Relaxed structures from a DFT study of Pt on Au's site at the intrinsic stacking fault on (111) in Au (Fm-3m)

They can include metastable forms, forms that only their symmetry keeps from distorting, and reference structures, such as a clean host or a free molecule. Many lattices were held, and may come from another functional. Learned potentials proposed many of the starting structures, and made any amorphous part.

A periodic cell with the fault and a point defect at one site (131 Au and 1 Pt atoms), relaxed in r2SCAN:
132
Lattice="8.7537 -5.054 0 0 10.108 0 0 0 26.2549" pbc="T T T"
Au 5.836 -3.369 2.365
Au 1.459 -0.842 2.366
Au 4.377 -0.843 2.367
Au 7.295 -0.842 2.365
Au 0 1.684 2.366
Au 2.917 1.684 2.366
Au 5.836 1.685 2.365
Au 1.459 4.212 2.367
Au 4.377 4.212 2.365
Au 7.294 4.211 2.367
Au 0 6.738 2.365
Au 2.918 6.738 2.365
Au 7.295 0.842 4.749
Au 4.377 5.896 4.749
Au 7.295 -4.212 4.751
Au 2.918 -1.684 4.751
Au 5.841 -1.688 4.754
Au 1.459 0.842 4.753
Au 4.377 0.842 4.751
Au 0.001 3.369 4.751
Au 2.917 3.369 4.751
Au 5.831 3.366 4.754
Au 1.459 5.902 4.754
Au 0 8.424 4.751
Au 4.382 -2.53 7.131
Au 7.305 -2.533 7.146
Au 2.92 -0.001 7.137
Au 5.84 -0.003 7.131
Au 1.459 2.529 7.137
Au 4.366 2.521 7.146
Au 7.29 2.524 7.131
Au 0 5.059 7.131
Au 2.918 5.059 7.131
Au 5.831 5.051 7.131
Au 8.752 5.053 7.137
Au 1.459 7.593 7.146
Au 4.393 -0.852 9.505
Au 1.459 -0.829 9.527
Au 7.306 -0.845 9.519
Au 0.012 1.678 9.527
Au 2.906 1.678 9.527
Au 5.828 1.676 9.519
Au 8.75 1.696 9.519
Au 1.459 4.23 9.505
Au 4.365 4.209 9.519
Au 7.279 4.202 9.505
Au 2.922 6.75 9.519
Au 5.844 6.73 9.519
Au 7.318 -4.218 11.903
Au 2.912 -1.661 11.903
Au 5.841 -1.688 11.903
Pt 1.459 0.842 11.892
Au 4.353 0.836 11.903
Au 7.295 0.842 11.905
Au 0.017 3.352 11.903
Au 2.901 3.352 11.903
Au 5.83 3.366 11.903
Au 1.459 5.902 11.903
Au 4.377 5.896 11.905
Au 0.006 8.447 11.903
Au 4.396 -0.854 14.311
Au 1.459 -0.823 14.288
Au 7.307 -0.847 14.303
Au 0.017 1.675 14.288
Au 2.901 1.675 14.288
Au 5.826 1.676 14.303
Au 8.752 1.697 14.303
Au 1.459 4.234 14.311
Au 4.365 4.207 14.303
Au 7.275 4.2 14.311
Au 5.846 6.73 14.303
Au 2.92 6.751 14.303
Au 7.298 -4.208 16.69
Au 5.834 -1.684 16.7
Au 8.752 -1.69 16.69
Au 1.459 0.842 16.697
Au 4.373 0.846 16.69
Au 7.295 0.842 16.695
Au 2.919 3.364 16.69
Au 5.837 3.37 16.7
Au 1.459 5.894 16.7
Au 4.377 5.896 16.695
Au 0.005 8.425 16.69
Au 2.913 8.425 16.69
Au 4.375 -2.527 19.077
Au 7.294 -2.527 19.079
Au -0.001 0 19.076
Au 2.919 0 19.076
Au 5.835 0.001 19.077
Au 1.459 2.528 19.076
Au 4.377 2.527 19.079
Au 7.296 2.527 19.077
Au -0.001 5.052 19.077
Au 2.919 5.052 19.077
Au 5.837 5.055 19.077
Au 1.459 7.58 19.079
Au 5.835 -3.37 21.463
Au 1.459 -0.842 21.462
Au 4.376 -0.842 21.462
Au 7.295 -0.842 21.463
Au 0 1.685 21.462
Au 2.918 1.685 21.462
Au 5.836 1.684 21.463
Au 1.459 4.211 21.462
Au 4.377 4.212 21.463
Au 7.295 4.212 21.462
Au -0.001 6.738 21.463
Au 2.918 6.738 21.463
Au 7.295 -4.211 23.848
Au 2.917 -1.684 23.848
Au 5.836 -1.685 23.847
Au 1.459 0.842 23.849
Au 4.376 0.843 23.848
Au 7.295 0.842 23.85
Au 0 3.369 23.848
Au 2.918 3.369 23.848
Au 5.836 3.369 23.847
Au 1.459 5.897 23.847
Au 4.377 5.896 23.85
Au 0.001 8.424 23.848
Au 4.377 -2.527 26.234
Au 7.295 -2.527 26.234
Au 0 0 26.235
Au 2.918 0 26.235
Au 5.836 -0.001 26.234
Au 1.459 2.527 26.235
Au 4.377 2.527 26.234
Au 7.294 2.527 26.234
Au 0 5.054 26.234
Au 2.917 5.054 26.234
Au 5.836 5.053 26.234
Au 1.459 7.581 26.234

A periodic cell with the fault and a point defect at one site (131 Au and 1 Pt atoms), relaxed in r2SCAN:
132
Lattice="8.7537 -5.054 0 0 10.108 0 0 0 26.2549" pbc="T T T"
Au 5.836 -3.369 2.364
Au 1.459 -0.841 2.368
Au 4.377 -0.841 2.368
Au 7.3 -0.846 2.37
Au 0.001 1.684 2.368
Au 2.918 1.685 2.372
Au 5.835 1.684 2.368
Au 1.46 4.211 2.368
Au 4.376 4.211 2.368
Au 7.289 4.208 2.37
Au 0 6.739 2.364
Au 2.918 6.745 2.37
Au 5.841 -1.687 4.747
Au 7.299 0.839 4.747
Au 8.749 3.367 4.747
Au 1.459 5.902 4.747
Au 4.377 5.902 4.747
Au 7.29 5.893 4.747
Au 2.918 -1.672 4.763
Au 1.457 0.841 4.756
Au 4.378 0.841 4.756
Au 0.011 3.363 4.763
Au 2.918 3.371 4.756
Au 5.825 3.363 4.763
Au 4.381 -2.517 7.135
Au 7.302 -2.535 7.135
Au 2.918 0.013 7.148
Au 5.851 -0.009 7.123
Au 1.471 2.52 7.148
Au 4.365 2.52 7.148
Au 7.288 2.518 7.135
Au 8.738 5.045 7.123
Au 0.011 5.052 7.135
Au 2.918 5.072 7.123
Au 5.825 5.052 7.135
Au 1.455 7.591 7.135
Au 5.836 -3.369 9.511
Au 1.469 -0.824 9.509
Au 4.367 -0.824 9.509
Au 7.295 -0.842 9.509
Au 0.021 1.684 9.509
Pt 2.918 1.685 9.499
Au 5.814 1.684 9.509
Au 1.47 4.193 9.509
Au 4.366 4.193 9.509
Au 7.295 4.212 9.509
Au 0 6.739 9.511
Au 2.918 6.738 9.509
Au 7.304 -4.204 11.896
Au 5.824 -1.68 11.896
Au 8.736 -1.674 11.904
Au 1.476 0.852 11.877
Au 4.36 0.852 11.877
Au 7.285 0.85 11.896
Au 2.918 3.349 11.877
Au 5.854 3.38 11.904
Au 1.457 5.884 11.896
Au 4.379 5.884 11.896
Au 0.011 8.427 11.896
Au 2.918 8.403 11.904
Au 5.836 -3.369 14.303
Au 1.457 -0.837 14.297
Au 4.379 -0.837 14.297
Au 7.297 -0.844 14.307
Au 0.004 1.68 14.297
Au 2.918 1.685 14.302
Au 5.832 1.68 14.297
Au 1.464 4.21 14.297
Au 4.371 4.21 14.297
Au 7.293 4.21 14.307
Au 0 6.739 14.303
Au 2.918 6.741 14.307
Au 7.295 -4.211 16.697
Au 2.918 -1.683 16.693
Au 5.835 -1.685 16.697
Au 1.459 0.842 16.695
Au 4.377 0.842 16.695
Au 7.295 0.843 16.697
Au 0.001 3.369 16.693
Au 2.918 3.369 16.695
Au 5.835 3.369 16.693
Au 1.459 5.896 16.697
Au 4.377 5.896 16.697
Au 0 8.423 16.697
Au 4.377 -2.527 19.081
Au 7.295 -2.527 19.081
Au 0.001 0 19.081
Au 2.918 0 19.08
Au 5.835 0 19.081
Au 1.459 2.527 19.08
Au 4.377 2.527 19.08
Au 7.295 2.527 19.081
Au 0 5.054 19.081
Au 2.918 5.053 19.081
Au 5.836 5.054 19.081
Au 1.459 7.581 19.081
Au 5.836 -3.369 21.467
Au 1.46 -0.842 21.466
Au 4.376 -0.842 21.466
Au 7.295 -0.842 21.465
Au 0.001 1.685 21.466
Au 2.918 1.685 21.466
Au 5.835 1.685 21.466
Au 1.459 4.211 21.466
Au 4.377 4.211 21.466
Au 7.295 4.212 21.465
Au 0 6.739 21.467
Au 2.918 6.739 21.465
Au 7.295 -4.212 23.851
Au 2.918 -1.684 23.852
Au 5.836 -1.684 23.851
Au 1.459 0.842 23.853
Au 4.377 0.842 23.853
Au 7.294 0.842 23.851
Au 0 3.369 23.852
Au 2.918 3.369 23.853
Au 5.836 3.369 23.852
Au 1.46 5.896 23.851
Au 4.376 5.896 23.851
Au 0 8.424 23.851
Au 4.377 -2.527 26.237
Au 7.295 -2.527 26.237
Au 2.918 0.001 26.238
Au 5.837 -0.001 26.239
Au 1.46 2.527 26.238
Au 4.376 2.527 26.238
Au 7.295 2.527 26.237
Au 0 5.054 26.237
Au 2.918 5.055 26.239
Au 5.835 5.054 26.237
Au 8.753 5.053 26.239
Au 1.459 7.581 26.237

A periodic cell with the fault and a point defect at one site (131 Au and 1 Pt atoms), relaxed in r2SCAN:
132
Lattice="8.7537 -5.054 0 0 10.108 0 0 0 26.2549" pbc="T T T"
Au 5.848 -3.376 2.381
Au 1.46 -0.843 2.375
Au 4.382 -0.846 2.363
Au 7.296 -0.836 2.363
Au 0 1.686 2.375
Au 2.906 1.678 2.381
Au 5.83 1.682 2.363
Au 1.458 4.218 2.363
Au 4.372 4.208 2.363
Au 7.293 4.211 2.375
Au 2.924 6.736 2.363
Au 0 6.752 2.381
Au 2.934 -1.694 4.74
Au 0 3.388 4.74
Au 5.82 3.36 4.74
Au 7.308 -4.219 4.769
Au 5.848 -1.687 4.751
Au 1.446 0.835 4.769
Au 4.369 0.833 4.751
Au 7.291 0.853 4.751
Au 2.906 3.367 4.751
Au 1.463 5.907 4.751
Au 4.384 5.887 4.751
Au 0 8.438 4.769
Au 4.377 -2.527 7.127
Au 7.305 -2.545 7.127
Pt 0 0 7.127
Au 2.897 0 7.127
Au 5.836 0 7.127
Au 1.448 2.509 7.127
Au 4.377 2.527 7.127
Au 7.305 2.545 7.127
Au 0 5.054 7.127
Au 2.918 5.054 7.127
Au 5.857 5.054 7.127
Au 1.449 7.599 7.127
Au 5.82 -3.36 9.513
Au 7.291 -0.854 9.502
Au 1.445 -0.834 9.486
Au 4.369 -0.833 9.502
Au 0 1.669 9.486
Au 2.934 1.694 9.513
Au 5.848 1.687 9.502
Au 1.463 4.2 9.502
Au 4.385 4.221 9.502
Au 7.309 4.22 9.486
Au 0 6.72 9.513
Au 2.906 6.741 9.502
Au 7.293 -4.21 11.891
Au 2.906 -1.678 11.881
Au 5.83 -1.683 11.9
Au 1.461 0.844 11.891
Au 4.382 0.847 11.9
Au 7.296 0.836 11.9
Au 0 3.355 11.881
Au 2.924 3.371 11.9
Au 5.848 3.376 11.881
Au 1.458 5.89 11.9
Au 4.372 5.901 11.9
Au 0 8.421 11.891
Au 5.836 -3.369 14.306
Au 1.458 -0.842 14.3
Au 4.375 -0.844 14.301
Au 7.297 -0.843 14.301
Au 0 1.683 14.3
Au 2.918 1.685 14.306
Au 5.836 1.687 14.301
Au 1.457 4.211 14.301
Au 4.379 4.21 14.301
Au 7.296 4.212 14.3
Au 0 6.738 14.306
Au 2.918 6.741 14.301
Au 7.295 -4.212 16.698
Au 2.917 -1.684 16.697
Au 5.836 -1.684 16.698
Au 1.459 0.842 16.698
Au 4.377 0.841 16.698
Au 7.294 0.842 16.698
Au 0 3.368 16.697
Au 2.917 3.37 16.698
Au 5.837 3.37 16.697
Au 1.46 5.896 16.698
Au 4.377 5.895 16.698
Au 0 8.423 16.698
Au 4.377 -2.527 19.082
Au 7.295 -2.528 19.083
Au 0 0 19.084
Au 2.917 0 19.083
Au 5.836 0 19.084
Au 1.459 2.526 19.083
Au 4.377 2.527 19.082
Au 7.295 2.527 19.083
Au 0 5.054 19.082
Au 2.918 5.054 19.084
Au 5.836 5.054 19.083
Au 1.459 7.581 19.083
Au 5.836 -3.37 21.469
Au 1.459 -0.842 21.47
Au 4.377 -0.843 21.468
Au 7.295 -0.842 21.468
Au 0 1.685 21.47
Au 2.917 1.684 21.469
Au 5.835 1.685 21.468
Au 1.458 4.212 21.468
Au 4.377 4.211 21.468
Au 7.295 4.212 21.47
Au 0 6.739 21.469
Au 2.918 6.739 21.468
Au 7.296 -4.212 23.856
Au 2.919 -1.685 23.856
Au 5.836 -1.685 23.853
Au 1.458 0.842 23.856
Au 4.376 0.842 23.853
Au 7.295 0.843 23.853
Au 0 3.37 23.856
Au 2.917 3.369 23.853
Au 5.835 3.369 23.856
Au 1.459 5.897 23.853
Au 4.377 5.896 23.853
Au 0 8.424 23.856
Au 4.383 -2.53 26.241
Au 7.296 -2.528 26.241
Au 0 0 26.245
Au 2.917 -0.001 26.241
Au 5.836 0 26.236
Au 1.458 2.526 26.241
Au 4.371 2.524 26.241
Au 7.295 2.529 26.241
Au 0 5.061 26.241
Au 2.918 5.054 26.236
Au 5.837 5.053 26.241
Au 1.459 7.583 26.241

A periodic cell with the fault and a point defect at one site (131 Au and 1 Pt atoms), relaxed in r2SCAN:
132
Lattice="8.7537 -5.054 0 0 10.108 0 0 0 26.2549" pbc="T T T"
Au 2.918 0.014 0.001
Au 1.471 2.52 0.001
Au 4.365 2.52 0.001
Au 5.836 -3.369 2.361
Au 1.469 -0.825 2.361
Au 4.367 -0.825 2.361
Au 7.295 -0.842 2.361
Au 0.02 1.685 2.361
Pt 2.918 1.685 2.362
Au 5.816 1.685 2.361
Au 1.469 4.194 2.361
Au 4.367 4.194 2.361
Au 7.295 4.212 2.361
Au 0 6.739 2.361
Au 2.918 6.739 2.361
Au 7.301 -4.205 4.738
Au 5.828 -1.683 4.738
Au 8.742 -1.678 4.747
Au 1.471 0.849 4.722
Au 4.365 0.849 4.722
Au 7.289 0.849 4.738
Au 2.918 3.355 4.722
Au 5.847 3.376 4.747
Au 1.456 5.888 4.738
Au 4.379 5.888 4.738
Au 0.008 8.425 4.738
Au 2.918 8.41 4.747
Au 7.292 -2.525 7.125
Au 0.009 0.005 7.11
Au 2.918 -0.001 7.116
Au 5.827 0.005 7.11
Au 8.751 0.001 7.125
Au 1.458 2.527 7.116
Au 4.377 2.527 7.116
Au 7.298 2.529 7.125
Au 2.918 5.043 7.11
Au 5.839 5.055 7.125
Au 1.459 7.577 7.125
Au 4.377 7.577 7.125
Au 5.836 -3.369 9.506
Au 1.46 -0.842 9.504
Au 4.376 -0.842 9.504
Au 7.291 -0.84 9.502
Au 0.001 1.685 9.504
Au 2.918 1.685 9.501
Au 5.835 1.685 9.504
Au 1.459 4.211 9.504
Au 4.377 4.211 9.504
Au 7.298 4.214 9.502
Au 0 6.739 9.506
Au 2.918 6.734 9.502
Au 7.294 -4.212 11.9
Au 2.918 -1.685 11.898
Au 5.836 -1.685 11.9
Au 1.46 0.843 11.899
Au 4.376 0.843 11.899
Au 7.295 0.842 11.9
Au 0 3.37 11.898
Au 2.918 3.369 11.899
Au 5.836 3.37 11.898
Au 1.459 5.897 11.9
Au 4.377 5.897 11.9
Au 0 8.423 11.9
Au 5.836 -3.369 14.31
Au 1.46 -0.842 14.308
Au 4.376 -0.842 14.308
Au 7.294 -0.842 14.308
Au 0 1.685 14.308
Au 2.918 1.685 14.309
Au 5.835 1.685 14.308
Au 1.459 4.211 14.308
Au 4.377 4.211 14.308
Au 7.296 4.212 14.308
Au 0 6.739 14.31
Au 2.918 6.738 14.308
Au 7.295 -4.212 16.703
Au 2.918 -1.685 16.704
Au 5.836 -1.684 16.703
Au 1.459 0.842 16.704
Au 4.377 0.842 16.704
Au 7.294 0.842 16.703
Au 0 3.369 16.704
Au 2.918 3.369 16.704
Au 5.836 3.369 16.704
Au 1.459 5.896 16.703
Au 4.376 5.896 16.703
Au 0 8.424 16.703
Au 4.377 -2.527 19.087
Au 7.295 -2.527 19.087
Au -0.001 0 19.089
Au 2.918 0.001 19.088
Au 5.836 0 19.089
Au 1.459 2.527 19.088
Au 4.376 2.527 19.088
Au 7.295 2.527 19.087
Au 0 5.054 19.087
Au 2.918 5.055 19.089
Au 5.836 5.054 19.087
Au 1.459 7.581 19.087
Au 5.836 -3.369 21.471
Au 1.459 -0.841 21.473
Au 4.377 -0.841 21.473
Au 7.299 -0.845 21.474
Au 0.001 1.684 21.473
Au 2.918 1.685 21.475
Au 5.835 1.684 21.473
Au 1.46 4.211 21.473
Au 4.376 4.211 21.473
Au 7.291 4.209 21.474
Au 0 6.739 21.471
Au 2.918 6.743 21.474
Au 2.918 -1.674 23.866
Au 5.839 -1.686 23.853
Au 1.458 0.842 23.86
Au 4.377 0.842 23.86
Au 7.298 0.84 23.853
Au 0.009 3.364 23.866
Au 2.918 3.37 23.86
Au 5.827 3.364 23.866
Au 8.75 3.368 23.853
Au 1.459 5.9 23.853
Au 4.376 5.9 23.853
Au 7.292 5.894 23.853
Au 4.379 -2.519 26.239
Au 7.301 -2.533 26.239
Au 5.847 -0.007 26.23
Au 7.289 2.521 26.239
Au 8.742 5.047 26.23
Au 0.008 5.052 26.239
Au 2.918 5.067 26.23
Au 5.827 5.052 26.239
Au 1.456 7.589 26.239

A periodic cell with the fault and a point defect at one site (131 Au and 1 Pt atoms), relaxed in r2SCAN:
132
Lattice="8.7537 -5.054 0 0 10.108 0 0 0 26.2549" pbc="T T T"
Au 1.446 -0.835 2.337
Au 0 1.67 2.337
Au 7.307 4.219 2.337
Au 5.822 -3.361 2.364
Au 7.291 -0.852 2.355
Au 4.37 -0.834 2.355
Au 2.932 1.693 2.364
Au 5.846 1.687 2.355
Au 1.462 4.202 2.355
Au 4.384 4.22 2.355
Au 0 6.723 2.364
Au 2.908 6.741 2.355
Au 7.294 -4.211 4.731
Au 2.907 -1.679 4.726
Au 5.831 -1.683 4.742
Au 1.46 0.843 4.731
Au 4.381 0.845 4.742
Au 7.295 0.837 4.742
Au 0 3.357 4.726
Au 2.923 3.371 4.742
Au 5.846 3.375 4.726
Au 1.458 5.891 4.742
Au 4.373 5.899 4.742
Au 0 8.422 4.731
Au 4.372 -2.524 7.119
Au 7.295 -2.528 7.12
Au 0 0 7.116
Au 2.917 0.001 7.12
Au 5.836 0 7.124
Au 1.459 2.526 7.12
Au 4.382 2.53 7.119
Au 7.296 2.528 7.12
Au 0 5.048 7.119
Au 2.918 5.054 7.124
Au 5.837 5.055 7.12
Au 1.458 7.582 7.12
Au 5.835 -3.369 9.504
Au 1.458 -0.842 9.504
Au 4.377 -0.842 9.506
Au 7.295 -0.843 9.506
Au 0 1.684 9.504
Au 2.918 1.685 9.504
Au 5.836 1.685 9.506
Au 1.459 4.211 9.506
Au 4.377 4.212 9.506
Au 7.296 4.212 9.504
Au 0 6.738 9.504
Au 2.918 6.739 9.506
Au 7.295 -4.212 11.901
Au 2.918 -1.685 11.9
Au 5.836 -1.685 11.901
Au 1.459 0.842 11.901
Au 4.376 0.843 11.901
Au 7.295 0.843 11.901
Au 0 3.369 11.9
Au 2.918 3.369 11.901
Au 5.836 3.369 11.9
Au 1.458 5.897 11.901
Au 4.377 5.897 11.901
Au 0 8.423 11.901
Au 5.836 -3.369 14.311
Au 1.459 -0.842 14.311
Au 4.376 -0.843 14.31
Au 7.295 -0.843 14.31
Au 0 1.685 14.311
Au 2.918 1.685 14.311
Au 5.836 1.685 14.31
Au 1.458 4.211 14.31
Au 4.377 4.211 14.31
Au 7.295 4.212 14.311
Au 0 6.739 14.311
Au 2.918 6.739 14.31
Au 7.296 -4.212 16.707
Au 2.918 -1.685 16.708
Au 5.836 -1.685 16.705
Au 1.458 0.842 16.707
Au 4.377 0.842 16.705
Au 7.295 0.843 16.705
Au 0 3.37 16.708
Au 2.918 3.369 16.705
Au 5.835 3.369 16.708
Au 1.459 5.897 16.705
Au 4.377 5.896 16.705
Au 0 8.424 16.707
Au 4.382 -2.53 19.092
Au 7.296 -2.528 19.092
Au 0 0 19.096
Au 2.917 -0.001 19.092
Au 5.836 0 19.087
Au 1.458 2.526 19.092
Au 4.372 2.524 19.092
Au 7.295 2.528 19.092
Au 0 5.06 19.092
Au 2.918 5.054 19.087
Au 5.837 5.053 19.092
Au 1.459 7.582 19.092
Au 5.846 -3.375 21.486
Au 1.46 -0.843 21.48
Au 4.381 -0.845 21.47
Au 7.295 -0.837 21.47
Au 0 1.686 21.48
Au 2.907 1.679 21.486
Au 5.831 1.683 21.47
Au 1.458 4.217 21.47
Au 4.373 4.209 21.47
Au 7.294 4.211 21.48
Au 2.923 6.737 21.47
Au 0 6.751 21.486
Au 2.932 -1.693 23.847
Au 0 3.385 23.847
Au 5.822 3.361 23.847
Au 7.307 -4.219 23.874
Au 5.846 -1.687 23.857
Au 1.446 0.835 23.874
Au 4.37 0.834 23.857
Au 7.291 0.852 23.857
Au 2.908 3.367 23.857
Au 1.462 5.906 23.857
Au 4.384 5.888 23.857
Au 0 8.438 23.874
Au 4.377 -2.527 26.233
Au 7.305 -2.544 26.233
Pt 0 0 26.233
Au 2.898 0 26.233
Au 5.836 0 26.233
Au 1.449 2.51 26.233
Au 4.377 2.527 26.233
Au 7.305 2.544 26.233
Au 0 5.054 26.233
Au 2.918 5.054 26.233
Au 5.856 5.054 26.233
Au 1.449 7.598 26.233
